Relaxed crystal structures

Ti2RuSn (F-43m), relaxed in r2SCAN:
{"group": "F-43m", "cell": {"a": 6.409}, "sites": [["Ti", "4a", 0, 0, 0], ["Ti", "4c", 0.25, 0.25, 0.25], ["Ru", "4b", 0.5, 0.5, 0.5], ["Sn", "4d", 0.75, 0.75, 0.75]]}

Ti2RuSi (Fm-3m), relaxed in r2SCAN:
{"group": "Fm-3m", "cell": {"a": 6.153}, "sites": [["Ti", "8c", 0.25, 0.25, 0.25], ["Ru", "4a", 0, 0, 0], ["Si", "4b", 0.5, 0.5, 0.5]]}

MnRuAl2 (Fm-3m), relaxed in OFR2:
{"group": "Fm-3m", "cell": {"a": 5.992}, "sites": [["Al", "8c", 0.25, 0.25, 0.25], ["Ru", "4a", 0, 0, 0], ["Mn", "4b", 0.5, 0.5, 0.5]]}
